Relaxed structures from a DFT study of these cases:
- Al on Nb's site in Nb3Al (Pm-3n)
- Nb vacancy in Nb3Al (Pm-3n)
- Nb on Al's site in Nb3Al (Pm-3n)
- Al vacancy in Nb3Al (Pm-3n)
- interstitial Al in Nb3Al (Pm-3n)
- interstitial Nb in Nb3Al (Pm-3n)

They can include metastable forms and reference structures, such as a clean host or a free molecule. Learned potentials proposed many of the starting structures, and made any amorphous part.

A periodic cell (Al55Nb162), relaxed in r2SCAN:
217
Lattice="15.5589 0 0 0 15.5589 0 0 0 15.5589" pbc="T T T"
Al 10.403 0.005 0.014
Nb 7.824 1.297 0.011
Nb 13.02 1.342 0.026
Nb 7.7 3.881 0.026
Al 5.139 5.158 0.015
Al 10.224 5.256 0.02
Nb 7.726 6.496 0.004
Nb 2.57 9.077 0.015
Nb 7.785 9.07 0.004
Nb 12.98 11.697 0.007
Nb 2.626 14.222 0.034
Nb 7.806 14.237 0.01
Al 5.279 15.505 0.005
Nb 2.459 3.853 0.077
Nb 12.978 6.496 0.057
Al 0.721 1.872 1.297
Nb 5.204 2.534 1.29
Nb 10.265 2.624 1.289
Nb 14.528 3.624 1.297
Nb 5.157 7.745 1.297
Nb 10.312 7.84 1.297
Nb 15.528 7.887 1.304
Nb 0.06 12.948 1.303
Nb 5.247 12.906 1.297
Nb 10.407 12.995 1.296
Nb 14.299 0.135 2.517
Nb 11.656 5.174 2.536
Nb 9.075 0.023 2.578
Al 7.737 2.587 2.607
Nb 1.251 5.132 2.567
Nb 3.846 5.173 2.614
Nb 6.455 5.172 2.586
Nb 9.048 5.206 2.643
Al 2.588 7.749 2.579
Al 7.755 7.771 2.597
Al 12.896 7.928 2.573
Nb 1.296 10.328 2.583
Nb 3.915 10.347 2.583
Nb 6.477 10.354 2.6
Nb 9.082 10.367 2.589
Nb 11.657 10.426 2.589
Nb 14.271 10.452 2.568
Al 2.647 12.873 2.588
Al 7.805 12.951 2.6
Al 12.994 13.014 2.578
Nb 3.93 15.526 2.559
Nb 6.482 15.506 2.646
Nb 11.654 15.497 2.631
Al 2.727 2.57 2.704
Al 12.689 2.483 2.779
Nb 1.367 15.333 2.753
Nb 14.19 5.546 2.9
Nb 15.471 2.625 3.825
Nb 5.217 2.585 3.92
Nb 10.248 2.576 3.931
Nb 0.042 7.806 3.885
Nb 5.186 7.769 3.893
Nb 10.358 7.766 3.888
Nb 5.205 12.953 3.902
Nb 10.375 12.957 3.89
Nb 15.547 12.989 3.878
Al 10.362 0.001 5.2
Al 15.542 0.03 5.2
Nb 2.57 1.284 5.213
Nb 7.738 1.288 5.206
Nb 2.587 3.879 5.217
Nb 7.783 3.887 5.201
Nb 12.977 3.89 5.24
Al 5.167 5.164 5.191
Al 10.348 5.185 5.187
Nb 2.581 6.467 5.157
Nb 7.732 6.483 5.19
Nb 12.886 6.497 5.212
Nb 2.601 9.072 5.186
Nb 7.812 9.066 5.187
Nb 12.995 9.118 5.193
Al 5.186 10.347 5.187
Al 10.37 10.378 5.184
Al 15.556 10.395 5.174
Nb 2.578 11.641 5.187
Nb 7.746 11.663 5.194
Nb 12.931 11.679 5.182
Nb 2.621 14.24 5.206
Nb 7.807 14.241 5.196
Nb 12.989 14.285 5.157
Al 5.181 15.535 5.201
Nb 12.929 1.297 5.27
Al 0.017 5.183 5.273
Nb 0.006 2.603 6.47
Nb 5.163 2.56 6.495
Nb 10.371 2.61 6.506
Nb 5.167 7.744 6.484
Nb 10.347 7.801 6.48
Nb 15.516 7.813 6.499
Nb 5.218 12.926 6.492
Nb 0.037 12.973 6.487
Nb 10.397 12.983 6.489
Nb 3.891 0.016 7.778
Nb 9.067 0.01 7.785
Nb 14.27 0.016 7.78
Al 2.587 2.589 7.791
Al 7.77 2.585 7.791
Al 12.968 2.589 7.8
Nb 1.299 5.168 7.779
Nb 3.884 5.188 7.8
Nb 6.484 5.173 7.769
Nb 9.055 5.193 7.818
Nb 11.663 5.165 7.753
Nb 14.247 5.19 7.829
Al 2.589 7.772 7.766
Al 7.776 7.773 7.783
Al 12.956 7.779 7.784
Nb 1.3 10.363 7.765
Nb 3.896 10.361 7.777
Nb 6.491 10.364 7.777
Nb 9.079 10.366 7.783
Nb 11.669 10.372 7.765
Nb 14.262 10.382 7.774
Al 2.608 12.955 7.779
Al 7.795 12.955 7.786
Al 12.977 12.969 7.768
Nb 1.311 15.531 7.79
Nb 6.496 15.526 7.805
Nb 11.674 15.535 7.796
Nb 0.004 2.59 9.076
Nb 5.185 2.598 9.093
Nb 10.366 2.572 9.097
Nb 0.021 7.786 9.055
Nb 5.199 7.781 9.075
Nb 10.387 7.765 9.076
Nb 5.186 12.966 9.076
Nb 10.371 12.953 9.077
Nb 15.554 12.967 9.059
Nb 12.962 3.906 10.323
Nb 12.959 9.097 10.334
Nb 2.626 11.656 10.347
Al 0.005 0.006 10.361
Al 10.38 0.004 10.386
Nb 2.621 1.282 10.362
Nb 7.789 1.293 10.387
Nb 12.984 1.294 10.373
Nb 2.578 3.882 10.372
Nb 7.77 3.89 10.378
Al 0.005 5.184 10.352
Al 5.183 5.175 10.385
Al 10.373 5.196 10.368
Nb 2.617 6.478 10.356
Nb 7.78 6.484 10.387
Nb 12.987 6.489 10.399
Nb 2.583 9.086 10.367
Nb 7.786 9.073 10.369
Al 0.008 10.382 10.361
Al 5.197 10.358 10.366
Al 10.379 10.377 10.369
Nb 7.788 11.661 10.376
Nb 12.979 11.668 10.383
Nb 2.577 14.261 10.374
Nb 7.791 14.256 10.375
Nb 12.964 14.268 10.352
Al 5.197 15.544 10.373
Nb 15.542 7.781 11.646
Nb 5.179 2.556 11.665
Nb 10.339 2.636 11.653
Nb 15.549 2.587 11.682
Nb 5.169 7.755 11.663
Nb 10.351 7.805 11.672
Nb 5.226 12.934 11.66
Nb 0.033 12.989 11.657
Nb 10.408 12.985 11.668
Nb 1.309 0.023 12.939
Nb 14.273 0.007 12.935
Al 12.969 2.577 12.879
Nb 1.296 5.223 12.882
Nb 14.262 5.175 12.912
Nb 11.655 5.267 12.94
Nb 1.305 10.414 12.946
Nb 3.913 15.531 12.946
Nb 6.511 0.015 12.966
Nb 11.685 0.012 12.995
Al 2.563 2.61 12.952
Al 7.757 2.597 12.978
Nb 3.867 5.163 12.995
Nb 6.473 5.221 12.97
Nb 9.034 5.157 12.959
Al 2.593 7.79 12.952
Al 7.774 7.782 12.969
Al 12.967 7.805 12.965
Nb 3.911 10.345 12.956
Nb 9.086 10.34 12.966
Nb 6.489 10.406 12.958
Nb 11.669 10.42 12.962
Nb 14.265 10.37 12.951
Al 2.617 12.971 12.951
Al 7.805 12.966 12.965
Al 12.988 12.985 12.961
Nb 9.08 15.551 12.966
Nb 0.017 7.904 14.222
Nb 0.008 12.935 14.232
Nb 5.199 12.947 14.25
Nb 5.163 2.605 14.274
Nb 10.346 2.552 14.267
Nb 15.527 2.681 14.327
Nb 5.195 7.777 14.262
Nb 10.386 7.794 14.264
Nb 10.383 12.966 14.259
Nb 12.606 3.962 15.252
Nb 2.819 1.226 15.399
Al 0.11 5.463 15.373
Al 0.023 15.425 15.448
Nb 2.655 6.498 15.521
Nb 12.946 9.104 15.509
Al 0.006 10.415 15.545
Nb 2.646 11.67 15.506
Nb 12.979 14.306 15.538
Al 5.201 10.347 15.552
Al 10.381 10.397 15.555
Nb 7.798 11.675 15.552

A periodic cell (Al54Nb163), relaxed in r2SCAN:
217
Lattice="15.5589 0 0 0 15.5589 0 0 0 15.5589" pbc="T T T"
Nb 2.561 3.837 0.039
Nb 7.772 3.882 0.033
Al 5.176 5.185 0.015
Nb 12.935 6.531 0.011
Nb 2.599 9.073 0.017
Nb 7.803 9.065 0.019
Nb 7.841 14.239 0.03
Nb 12.972 14.27 0.005
Al 5.331 15.477 0.022
Al 10.384 15.543 0.01
Nb 2.586 14.257 0.105
Nb 15.048 2.967 1.191
Nb 5.153 2.503 1.29
Nb 10.308 2.566 1.285
Nb 5.168 7.761 1.292
Nb 10.341 7.764 1.298
Nb 15.544 7.83 1.306
Nb 5.217 12.892 1.296
Nb 10.371 12.929 1.292
Nb 15.552 12.909 1.28
Nb 1.546 1.546 1.546
Nb 1.29 5.153 2.503
Nb 11.665 5.182 2.542
Nb 3.837 0.039 2.561
Nb 9.073 0.017 2.599
Nb 14.257 0.105 2.586
Al 7.801 2.589 2.587
Nb 6.505 5.156 2.566
Nb 9.079 5.223 2.632
Nb 3.956 5.38 2.621
Al 2.587 7.801 2.589
Al 7.784 7.786 2.594
Al 12.964 7.811 2.59
Nb 1.285 10.308 2.566
Nb 11.657 10.345 2.572
Nb 3.911 10.352 2.609
Nb 6.487 10.359 2.576
Nb 9.094 10.398 2.608
Nb 14.268 10.416 2.599
Al 2.673 12.823 2.581
Al 7.792 12.967 2.591
Al 12.947 12.976 2.588
Nb 6.486 15.541 2.616
Nb 11.664 15.518 2.618
Al 12.823 2.581 2.673
Nb 14.256 5.285 2.673
Al 2.981 2.981 2.981
Nb 1.191 15.048 2.967
Nb 0.039 2.561 3.837
Nb 10.352 2.609 3.911
Nb 0.033 7.772 3.882
Nb 5.229 7.83 3.895
Nb 10.401 7.803 3.89
Nb 15.483 12.9 3.92
Nb 5.219 13.007 3.889
Nb 10.369 12.986 3.896
Nb 5.38 2.621 3.956
Nb 7.741 11.672 5.148
Al 5.185 0.015 5.176
Nb 2.503 1.29 5.153
Nb 7.761 1.292 5.168
Nb 12.892 1.296 5.217
Nb 7.83 3.895 5.229
Nb 13.007 3.889 5.219
Al 0.015 5.176 5.185
Al 5.2 5.2 5.2
Al 10.382 5.191 5.182
Nb 2.566 6.505 5.156
Nb 7.761 6.504 5.16
Nb 12.94 6.481 5.169
Nb 2.632 9.079 5.223
Nb 7.816 9.076 5.224
Nb 12.995 9.078 5.188
Al 15.557 10.345 5.191
Al 5.182 10.382 5.191
Al 10.372 10.374 5.182
Nb 2.542 11.665 5.182
Nb 12.93 11.671 5.179
Nb 7.806 14.247 5.221
Nb 12.955 14.266 5.192
Al 10.352 15.557 5.195
Al 15.477 0.022 5.331
Nb 2.673 14.256 5.285
Nb 2.621 3.956 5.38
Nb 5.156 2.566 6.505
Nb 10.359 2.576 6.487
Nb 15.541 2.616 6.486
Nb 5.16 7.761 6.504
Nb 10.345 7.76 6.482
Nb 15.532 7.779 6.494
Nb 0.011 12.935 6.531
Nb 5.169 12.94 6.481
Nb 10.36 12.938 6.484
Nb 11.672 5.148 7.741
Nb 3.882 0.033 7.772
Nb 9.065 0.019 7.803
Nb 14.239 0.03 7.841
Al 2.589 2.587 7.801
Al 7.786 2.594 7.784
Al 12.967 2.591 7.792
Nb 1.292 5.168 7.761
Nb 3.895 5.229 7.83
Nb 6.504 5.16 7.761
Nb 9.076 5.224 7.816
Nb 14.247 5.221 7.806
Al 2.594 7.784 7.786
Al 7.78 7.78 7.78
Al 12.96 7.782 7.77
Nb 1.298 10.341 7.764
Nb 6.482 10.345 7.76
Nb 11.663 10.343 7.751
Nb 3.89 10.401 7.803
Nb 9.074 10.398 7.801
Nb 14.252 10.406 7.799
Al 2.59 12.964 7.811
Al 7.77 12.96 7.782
Al 12.953 12.967 7.778
Nb 1.306 15.544 7.83
Nb 6.494 15.532 7.779
Nb 11.658 15.529 7.772
Nb 0.017 2.599 9.073
Nb 5.223 2.632 9.079
Nb 10.398 2.608 9.094
Nb 0.019 7.803 9.065
Nb 5.224 7.816 9.076
Nb 10.398 7.801 9.074
Nb 5.188 12.995 9.078
Nb 10.368 12.988 9.083
Nb 15.54 12.989 9.067
Nb 2.566 1.285 10.308
Nb 7.764 1.298 10.341
Nb 7.76 6.482 10.345
Nb 2.572 11.657 10.345
Nb 7.751 11.663 10.343
Al 5.191 15.557 10.345
Al 15.543 0.01 10.384
Nb 12.929 1.292 10.371
Nb 2.609 3.911 10.352
Nb 7.803 3.89 10.401
Nb 12.986 3.896 10.369
Al 5.191 5.182 10.382
Al 10.374 5.182 10.372
Al 15.557 5.195 10.352
Nb 2.576 6.487 10.359
Nb 12.938 6.484 10.36
Nb 2.608 9.094 10.398
Nb 7.801 9.074 10.398
Nb 12.988 9.083 10.368
Al 5.182 10.372 10.374
Al 10.365 10.365 10.365
Al 15.552 10.381 10.367
Nb 12.927 11.663 10.359
Nb 2.599 14.268 10.416
Nb 7.799 14.252 10.406
Nb 12.98 14.261 10.385
Al 10.367 15.552 10.381
Nb 5.182 2.542 11.665
Nb 10.345 2.572 11.657
Nb 15.518 2.618 11.664
Nb 5.148 7.741 11.672
Nb 10.343 7.751 11.663
Nb 15.529 7.772 11.658
Nb 5.179 12.93 11.671
Nb 10.359 12.927 11.663
Nb 15.546 12.957 11.67
Al 2.581 2.673 12.823
Nb 6.531 0.011 12.935
Al 12.976 2.588 12.947
Nb 1.296 5.217 12.892
Nb 6.481 5.169 12.94
Nb 11.671 5.179 12.93
Nb 1.292 10.371 12.929
Nb 6.484 10.36 12.938
Nb 11.663 10.359 12.927
Nb 3.92 15.483 12.9
Nb 1.28 15.552 12.909
Nb 14.27 0.005 12.972
Al 7.811 2.59 12.964
Nb 3.889 5.219 13.007
Nb 9.078 5.188 12.995
Nb 14.266 5.192 12.955
Al 2.591 7.792 12.967
Al 7.782 7.77 12.96
Al 12.967 7.778 12.953
Nb 3.896 10.369 12.986
Nb 9.083 10.368 12.988
Nb 14.261 10.385 12.98
Al 2.588 12.947 12.976
Al 7.778 12.953 12.967
Al 12.965 12.965 12.965
Nb 9.067 15.54 12.989
Nb 11.67 15.546 12.957
Nb 0.03 7.841 14.239
Nb 5.221 7.806 14.247
Nb 0.105 2.586 14.257
Nb 10.416 2.599 14.268
Nb 5.285 2.673 14.256
Nb 10.406 7.799 14.252
Nb 0.005 12.972 14.27
Nb 5.192 12.955 14.266
Nb 10.385 12.98 14.261
Nb 2.967 1.191 15.048
Nb 7.83 1.306 15.544
Nb 12.9 3.92 15.483
Al 0.022 5.331 15.477
Nb 2.616 6.486 15.541
Nb 7.779 6.494 15.532
Nb 12.989 9.067 15.54
Al 0.01 10.384 15.543
Nb 2.618 11.664 15.518
Nb 7.772 11.658 15.529
Nb 12.957 11.67 15.546
Al 15.522 15.522 15.522
Nb 12.909 1.28 15.552
Al 10.345 5.191 15.557
Al 5.195 10.352 15.557
Al 10.381 10.367 15.552

A periodic cell (Al54Nb163), relaxed in r2SCAN:
217
Lattice="15.5589 0 0 0 15.5589 0 0 0 15.5589" pbc="T T T"
Al 10.386 0.005 0.001
Nb 12.917 1.307 0.019
Nb 12.989 3.871 0.007
Al 5.186 5.322 0.037
Nb 2.598 6.486 0.014
Nb 12.977 6.489 0.003
Nb 2.58 9.077 0.003
Nb 7.787 9.066 0.036
Nb 12.958 9.06 0.015
Al 10.374 10.37 0.007
Al 15.554 10.351 0.002
Nb 12.982 11.658 -0.001
Nb 7.93 14.206 0.028
Nb 12.899 14.219 0.02
Al 15.365 15.421 0.018
Nb 7.845 3.897 0.065
Al 5.502 15.236 0.212
Al 1.811 1.243 0.526
Nb 5.255 2.606 1.283
Nb 10.349 2.567 1.284
Nb 0.002 7.779 1.313
Nb 5.198 7.794 1.312
Nb 10.391 7.751 1.299
Nb 5.206 12.816 1.333
Nb 0.017 12.908 1.304
Nb 10.412 12.928 1.303
Nb 15.367 2.711 1.367
Nb 3.852 0.041 2.484
Nb 9.078 0 2.568
Nb 14.207 0.032 2.621
Al 7.795 2.581 2.6
Al 12.875 2.595 2.633
Nb 2.581 2.66 2.649
Nb 1.293 5.249 2.593
Nb 3.884 5.245 2.577
Nb 6.49 5.16 2.607
Nb 9.078 5.188 2.575
Nb 11.646 5.203 2.602
Nb 14.236 5.175 2.598
Al 2.586 7.815 2.59
Al 7.773 7.775 2.593
Al 12.96 7.78 2.603
Nb 1.268 10.375 2.636
Nb 3.883 10.369 2.57
Nb 6.472 10.362 2.635
Nb 9.09 10.369 2.567
Nb 11.648 10.363 2.644
Nb 14.258 10.366 2.561
Al 2.591 12.955 2.563
Al 7.775 12.958 2.604
Al 12.963 12.957 2.612
Nb 6.509 0 2.71
Nb 11.656 15.527 2.65
Nb 1.23 15.44 2.759
Nb 5.209 2.625 3.87
Nb 10.345 2.612 3.92
Nb 15.496 2.585 3.928
Nb 5.157 7.816 3.885
Nb 10.338 7.814 3.899
Nb 15.542 7.805 3.888
Nb 5.137 13.007 3.886
Nb 10.331 12.99 3.918
Nb 15.521 12.973 3.897
Nb 2.59 6.508 5.15
Al 5.155 0.016 5.172
Nb 2.562 1.316 5.213
Nb 7.777 1.299 5.163
Nb 12.933 1.306 5.209
Nb 7.763 3.89 5.214
Nb 12.924 3.902 5.225
Al 5.18 5.2 5.18
Al 10.351 5.194 5.187
Al 15.538 5.205 5.187
Nb 7.771 6.493 5.157
Nb 12.954 6.495 5.185
Nb 2.57 9.091 5.205
Nb 7.759 9.08 5.222
Nb 12.937 9.079 5.216
Al 5.173 10.384 5.191
Al 10.356 10.374 5.197
Al 15.541 10.379 5.198
Nb 2.58 11.672 5.179
Nb 7.775 11.666 5.168
Nb 12.957 11.664 5.191
Nb 2.575 14.266 5.161
Nb 7.758 14.261 5.225
Nb 12.93 14.253 5.222
Al 10.352 15.555 5.207
Al 15.519 0.002 5.254
Nb 2.579 3.927 5.257
Nb 5.17 2.584 6.473
Nb 10.373 2.574 6.486
Nb 15.553 2.625 6.493
Nb 0.003 7.788 6.498
Nb 5.2 7.767 6.493
Nb 10.387 7.758 6.489
Nb 10.402 12.93 6.494
Nb 0.018 12.952 6.505
Nb 5.214 12.954 6.479
Nb 3.868 0.009 7.72
Nb 1.294 0.033 7.831
Nb 6.483 0.016 7.755
Nb 11.678 0.02 7.812
Al 2.59 2.609 7.772
Al 7.77 2.595 7.762
Al 12.959 2.605 7.798
Nb 1.297 5.214 7.773
Nb 3.881 5.192 7.775
Nb 6.489 5.209 7.764
Nb 9.061 5.174 7.784
Nb 11.668 5.215 7.771
Nb 14.24 5.189 7.785
Al 2.584 7.792 7.78
Al 7.77 7.785 7.779
Al 12.954 7.791 7.787
Nb 1.285 10.401 7.813
Nb 3.887 10.37 7.754
Nb 6.474 10.395 7.809
Nb 9.066 10.361 7.761
Nb 11.657 10.392 7.811
Nb 14.253 10.365 7.766
Al 2.585 12.982 7.765
Al 7.767 12.969 7.787
Al 12.958 12.97 7.796
Nb 9.065 15.541 7.779
Nb 14.239 15.548 7.785
Nb 0.004 2.595 9.08
Nb 5.191 2.646 9.062
Nb 10.357 2.615 9.079
Nb 5.164 7.831 9.062
Nb 10.339 7.813 9.076
Nb 15.529 7.803 9.069
Nb 5.134 12.978 9.065
Nb 10.325 12.999 9.086
Nb 15.523 12.984 9.082
Al 5.24 0.014 10.254
Nb 2.603 1.301 10.283
Nb 7.833 1.294 10.308
Nb 2.574 3.924 10.304
Al 5.184 5.2 10.347
Nb 7.807 6.488 10.338
Nb 2.626 11.651 10.339
Nb 7.801 11.674 10.348
Al 0 0.009 10.407
Al 10.39 -0.001 10.381
Nb 12.997 1.296 10.372
Nb 7.764 3.893 10.361
Nb 12.951 3.896 10.399
Al 10.374 5.185 10.364
Al 15.553 5.198 10.362
Nb 2.604 6.502 10.366
Nb 12.98 6.49 10.351
Nb 2.562 9.102 10.388
Nb 7.752 9.083 10.4
Nb 12.936 9.078 10.401
Al 5.187 10.374 10.377
Al 10.367 10.373 10.374
Al 15.553 10.385 10.378
Nb 12.984 11.669 10.362
Nb 2.547 14.264 10.369
Nb 7.78 14.273 10.406
Nb 12.955 14.259 10.405
Nb 5.208 2.538 11.632
Nb 10.443 2.567 11.649
Nb 15.548 2.617 11.663
Nb 10.395 7.745 11.664
Nb 0.002 7.776 11.671
Nb 5.188 7.76 11.671
Nb 5.26 12.929 11.665
Nb 10.411 12.937 11.663
Nb 0.014 12.975 11.687
Nb 3.876 15.353 12.615
Al 2.571 2.694 12.777
Al 7.941 2.573 12.886
Nb 1.307 5.227 12.929
Nb 6.52 5.244 12.882
Nb 11.671 5.178 12.941
Nb 3.896 10.335 12.943
Nb 9.094 10.351 12.937
Nb 14.26 10.351 12.938
Nb 9.088 15.521 12.937
Nb 11.683 0.008 12.988
Nb 6.438 0.064 13.021
Al 13.014 2.575 12.981
Nb 9.131 5.205 12.978
Nb 14.283 5.157 12.973
Nb 3.87 5.254 12.957
Al 2.576 7.795 12.97
Al 7.783 7.803 12.961
Al 12.965 7.764 12.971
Nb 1.28 10.366 12.999
Nb 6.486 10.402 13.002
Nb 11.658 10.374 12.995
Al 2.565 12.901 12.972
Al 7.786 12.979 12.973
Al 12.966 12.955 12.977
Nb 14.282 15.518 12.958
Nb 1.343 0.054 13.093
Nb 5.56 3.059 14.127
Nb 5.162 7.848 14.238
Nb 5.134 12.919 14.245
Nb 0.069 2.546 14.273
Nb 10.443 2.6 14.271
Nb 10.36 7.812 14.266
Nb 15.531 7.789 14.26
Nb 15.529 12.928 14.263
Nb 10.349 12.985 14.26
Nb 3.885 1.34 14.721
Nb 7.798 1.313 15.497
Nb 2.622 3.847 15.488
Al 0.025 5.197 15.546
Nb 7.814 6.506 15.508
Nb 7.766 11.648 15.531
Nb 2.577 11.666 15.548
Nb 2.685 14.305 15.523
Al 10.409 5.188 15.554
Al 5.177 10.348 15.557

A periodic cell (Al53Nb162), relaxed in r2SCAN:
215
Lattice="15.5589 0 0 0 15.5589 0 0 0 15.5589" pbc="T T T"
Nb 2.704 1.312 0.035
Nb 7.825 1.293 0.028
Al 5.193 5.183 0.001
Al 10.381 5.179 0.005
Nb 2.638 6.485 0.033
Nb 7.825 6.481 0.031
Nb 13.001 6.484 0.034
Al 0.005 10.367 0.007
Al 10.366 10.376 -0.001
Nb 2.628 11.693 0.017
Nb 7.807 11.669 0.029
Nb 13.015 11.671 0.032
Al 5.192 15.551 0.005
Nb 13.081 1.231 0.063
Nb 15.496 13.081 1.231
Nb 5.16 2.621 1.299
Nb 10.361 2.618 1.296
Nb 15.524 2.704 1.312
Nb 5.156 7.817 1.295
Nb 10.347 7.814 1.296
Nb 15.53 7.825 1.293
Nb 5.138 13.009 1.294
Nb 10.342 13.006 1.291
Nb 11.671 0.032 2.544
Nb 1.231 0.063 2.478
Nb 6.484 0.034 2.558
Al 2.601 2.606 2.598
Al 7.785 2.595 2.593
Al 12.961 2.601 2.606
Nb 1.291 5.217 2.553
Nb 3.894 5.167 2.624
Nb 6.485 5.219 2.563
Nb 9.08 5.158 2.625
Nb 11.67 5.216 2.564
Nb 14.259 5.16 2.621
Al 2.591 7.788 2.591
Al 7.779 7.784 2.593
Al 12.966 7.785 2.595
Nb 9.074 10.349 2.624
Nb 1.294 10.421 2.55
Nb 3.875 10.36 2.615
Nb 6.475 10.409 2.554
Nb 11.665 10.401 2.56
Nb 14.263 10.361 2.618
Al 2.57 12.989 2.57
Al 7.771 12.968 2.591
Al 12.953 12.961 2.601
Nb 3.866 15.542 2.628
Nb 9.074 15.526 2.638
Nb 14.247 15.524 2.704
Nb 0.032 2.544 3.888
Nb 5.216 2.564 3.889
Nb 10.401 2.56 3.894
Nb 5.212 7.75 3.888
Nb 10.398 7.747 3.892
Nb 0.029 7.752 3.89
Nb 0.017 12.931 3.866
Nb 5.199 12.944 3.875
Nb 10.392 12.935 3.894
Nb 2.55 14.265 5.138
Al 5.179 0.005 5.178
Al 10.376 -0.001 5.193
Nb 2.618 1.296 5.198
Nb 7.814 1.296 5.212
Nb 13.006 1.291 5.217
Nb 2.56 3.894 5.158
Nb 7.747 3.892 5.161
Nb 12.935 3.894 5.167
Al -0.001 5.193 5.183
Al 5.186 5.19 5.187
Al 10.372 5.186 5.19
Nb 2.624 6.485 5.21
Nb 7.812 6.484 5.215
Nb 12.995 6.485 5.219
Nb 2.554 9.084 5.15
Nb 7.742 9.081 5.157
Nb 12.934 9.08 5.158
Al 5.179 10.38 5.179
Al 10.369 10.372 5.186
Al 15.554 10.381 5.179
Nb 2.615 11.684 5.199
Nb 7.809 11.671 5.212
Nb 12.995 11.67 5.216
Nb 7.742 14.264 5.156
Nb 12.938 14.259 5.16
Al 0.007 15.554 5.192
Nb 5.158 2.625 6.479
Nb 10.349 2.624 6.485
Nb 15.526 2.638 6.485
Nb 5.157 7.817 6.478
Nb 10.344 7.812 6.484
Nb 15.528 7.825 6.481
Nb 5.15 13.005 6.475
Nb 10.34 12.995 6.485
Nb 15.525 13.001 6.484
Nb 1.293 0.028 7.734
Nb 6.481 0.031 7.734
Nb 1.296 5.212 7.745
Nb 6.484 5.215 7.747
Nb 11.671 5.212 7.75
Nb 1.295 10.403 7.742
Nb 6.478 10.402 7.742
Nb 11.667 10.398 7.747
Nb 11.669 0.029 7.752
Al 2.595 2.593 7.774
Al 7.784 2.593 7.78
Al 12.968 2.591 7.788
Nb 3.892 5.161 7.812
Nb 9.081 5.157 7.817
Nb 14.264 5.156 7.817
Al 2.593 7.78 7.775
Al 7.779 7.779 7.779
Al 12.966 7.779 7.784
Nb 3.888 10.347 7.809
Nb 9.075 10.344 7.812
Nb 14.263 10.347 7.814
Al 2.591 12.968 7.771
Al 7.775 12.966 7.779
Al 12.963 12.966 7.785
Nb 3.89 15.53 7.807
Nb 9.078 15.528 7.825
Nb 14.266 15.53 7.825
Nb 0.034 2.558 9.075
Nb 5.219 2.563 9.074
Nb 10.409 2.554 9.084
Nb 0.031 7.734 9.078
Nb 5.215 7.747 9.075
Nb 10.402 7.742 9.081
Nb 0.033 12.921 9.074
Nb 5.21 12.935 9.074
Nb 10.401 12.934 9.08
Nb 2.564 3.889 10.343
Nb 7.75 3.888 10.347
Nb 2.563 9.074 10.34
Nb 7.747 9.075 10.344
Nb 12.935 9.074 10.349
Nb 2.553 14.268 10.342
Nb 7.745 14.263 10.347
Al 5.183 0.001 10.366
Al 15.551 0.005 10.367
Nb 2.621 1.299 10.399
Nb 7.817 1.295 10.403
Nb 13.009 1.294 10.421
Nb 12.944 3.875 10.36
Al 0.005 5.178 10.379
Al 5.19 5.187 10.373
Al 10.38 5.179 10.38
Nb 2.625 6.479 10.401
Nb 7.817 6.478 10.402
Nb 13.005 6.475 10.409
Al 0.001 10.366 10.376
Al 5.187 10.373 10.369
Al 10.373 10.369 10.372
Nb 2.624 11.665 10.392
Nb 7.812 11.667 10.398
Nb 12.999 11.665 10.401
Nb 12.941 14.263 10.361
Al 10.379 15.554 10.381
Nb 5.167 2.624 11.665
Nb 10.36 2.615 11.684
Nb 15.542 2.628 11.693
Nb 5.161 7.812 11.667
Nb 10.347 7.809 11.671
Nb 15.53 7.807 11.669
Nb 5.158 12.999 11.665
Nb 10.343 12.995 11.67
Nb 15.527 13.015 11.671
Nb 1.312 0.035 12.855
Nb 6.485 0.033 12.921
Nb 11.693 0.017 12.931
Nb 1.296 5.198 12.941
Nb 6.485 5.21 12.935
Nb 11.684 5.199 12.944
Nb 1.299 10.399 12.938
Nb 6.479 10.401 12.934
Nb 11.665 10.392 12.935
Al 2.606 2.598 12.958
Al 7.788 2.591 12.968
Al 12.989 2.57 12.989
Nb 14.265 5.138 13.009
Nb 3.894 5.158 12.999
Nb 9.084 5.15 13.005
Al 2.593 7.774 12.963
Al 7.78 7.775 12.966
Al 12.968 7.771 12.968
Nb 3.889 10.343 12.995
Nb 9.074 10.34 12.995
Nb 14.268 10.342 13.006
Al 2.598 12.958 12.953
Al 7.774 12.963 12.966
Al 12.958 12.953 12.961
Nb 3.888 15.527 13.015
Nb 9.075 15.525 13.001
Nb 14.328 15.496 13.081
Nb 0.035 12.855 14.247
Nb 0.063 2.478 14.328
Nb 5.217 2.553 14.268
Nb 10.421 2.55 14.265
Nb 0.028 7.734 14.266
Nb 5.212 7.745 14.263
Nb 10.403 7.742 14.264
Nb 5.198 12.941 14.263
Nb 10.399 12.938 14.259
Nb 2.544 3.888 15.527
Nb 7.752 3.89 15.53
Nb 12.931 3.866 15.542
Nb 2.558 9.075 15.525
Nb 7.734 9.078 15.528
Nb 12.921 9.074 15.526
Nb 12.855 14.247 15.524
Nb 2.478 14.328 15.496
Nb 7.734 14.266 15.53
Al 10.367 0.007 15.554
Al 15.554 5.192 15.551
Al 5.178 10.379 15.554
